Relaxed crystal structures

LaPtCuSn2 (P21/m), relaxed in r2SCAN:
{"group": "P2_1/m", "cell": {"a": 4.535, "b": 4.514, "c": 10.821, "beta": 90.84}, "sites": [["La", "2e", 0.2386, 0.25, 0.2407], ["Pt", "2e", 0.2524, 0.25, 0.633], ["Cu", "2e", 0.7888, 0.25, 1.0001], ["Sn", "2e", 0.279, 0.25, 0.8779], ["Sn", "2e", 0.7487, 0.25, 0.5004]]}

Tb2PtCu (Pmc21), relaxed in r2SCAN:
{"group": "Pmc2_1", "cell": {"a": 4.441, "b": 5.493, "c": 7.155}, "sites": [["Tb", "2a", 0, 0.1175, 0], ["Tb", "2b", 0.5, 0.3926, 0.3683], ["Pt", "2a", 0, 0.3827, 0.6474], ["Cu", "2b", 0.5, 0.1107, 0.7203]]}

Zr4PtCu (I422), relaxed in r2SCAN:
{"group": "I422", "cell": {"a": 6.684, "c": 5.275}, "sites": [["Zr", "8j", 0.1588, 0.6588, 0.25], ["Pt", "2a", 0, 0, 0], ["Cu", "2b", 0, 0, 0.5]]}

ZrPtCu4 (F-43m), relaxed in r2SCAN:
{"group": "F-43m", "cell": {"a": 6.852}, "sites": [["Zr", "4a", 0, 0, 0], ["Pt", "4c", 0.25, 0.25, 0.25], ["Cu", "16e", 0.6244, 0.6244, 0.6244]]}

Zr4PtCu (I422), relaxed in PBEsol:
{"group": "I422", "cell": {"a": 6.635, "c": 5.185}, "sites": [["Zr", "8j", 0.1582, 0.6582, 0.25], ["Pt", "2a", 0, 0, 0], ["Cu", "2b", 0, 0, 0.5]]}

La2PtCu3 (Fmmm), relaxed in r2SCAN:
{"group": "Fmmm", "cell": {"a": 7.784, "b": 8.709, "c": 14.924}, "sites": [["La", "8f", 0.25, 0.25, 0.25], ["La", "8g", 0.2464, 0, 0], ["Pt", "8i", 0, 0, 0.1658], ["Cu", "8i", 0, 0, 0.3376], ["Cu", "16m", 0, 0.2425, 0.4186]]}

La2PtCu (Pmc21), relaxed in r2SCAN:
{"group": "Pmc2_1", "cell": {"a": 4.594, "b": 5.778, "c": 7.576}, "sites": [["La", "2a", 0, 0.1222, 0], ["La", "2b", 0.5, 0.3875, 0.3701], ["Pt", "2a", 0, 0.3784, 0.6459], ["Cu", "2b", 0.5, 0.1188, 0.7215]]}

Sr2PtCu (P21/m), relaxed in r2SCAN:
{"group": "P2_1/m", "cell": {"a": 6.067, "b": 4.401, "c": 8.629, "beta": 109.81}, "sites": [["Sr", "2e", 0.2009, 0.25, 0.4252], ["Sr", "2e", 0.7188, 0.25, 0.934], ["Pt", "2e", 0.1619, 0.25, 0.7799], ["Cu", "2e", 0.6603, 0.25, 0.2795]]}

Ca2PtCu (P21/m), relaxed in r2SCAN:
{"group": "P2_1/m", "cell": {"a": 5.711, "b": 4.252, "c": 8.108, "beta": 110.17}, "sites": [["Ca", "2e", 0.2018, 0.25, 0.424], ["Ca", "2e", 0.7226, 0.25, 0.9339], ["Pt", "2e", 0.1553, 0.25, 0.782], ["Cu", "2e", 0.6481, 0.25, 0.2824]]}

Tb4Pt3Cu (Pm), relaxed in r2SCAN:
{"group": "Pm", "cell": {"a": 5.541, "b": 4.476, "c": 7.087, "beta": 90.39}, "sites": [["Tb", "1a", 0, 0, 0], ["Tb", "1a", 0.2244, 0, 0.4896], ["Tb", "1b", 0.5012, 0.5, 0.8623], ["Tb", "1b", 0.7145, 0.5, 0.3601], ["Pt", "1a", 0.5152, 0, 0.1306], ["Pt", "1a", 0.7292, 0, 0.6435], ["Pt", "1b", 0.1984, 0.5, 0.2236], ["Cu", "1b", 0.9946, 0.5, 0.7139]]}

Ba2Pt5Cu5 (Pmmm), relaxed in r2SCAN:
{"group": "Pmmm", "cell": {"a": 4.085, "b": 5.563, "c": 9.355}, "sites": [["Ba", "1a", 0, 0, 0], ["Ba", "1g", 0, 0.5, 0.5], ["Pt", "1d", 0.5, 0, 0.5], ["Pt", "4v", 0.5, 0.2524, 0.2437], ["Cu", "1f", 0.5, 0.5, 0], ["Cu", "2q", 0, 0, 0.3315], ["Cu", "2r", 0, 0.5, 0.1598]]}

Pt9Cu3B5 (P-62m), relaxed in r2SCAN:
{"group": "P-62m", "cell": {"a": 9.046, "c": 2.95}, "sites": [["Pt", "3f", 0.1769, 0, 0], ["Pt", "6k", 0.1955, 0.7338, 0.5], ["Cu", "3f", 0.4574, 0, 0], ["B", "2c", "1/3", "2/3", 0], ["B", "3g", 0.811, 0, 0.5]]}

CuPtTe4 (P2/m), relaxed in r2SCAN:
{"group": "P2/m", "cell": {"a": 5.309, "b": 3.996, "c": 7.102, "beta": 89.06}, "sites": [["Cu", "1a", 0, 0, 0], ["Pt", "1f", 0, 0.5, 0.5], ["Te", "2m", 0.2813, 0, 0.6436], ["Te", "2n", 0.2389, 0.5, 0.1625]]}
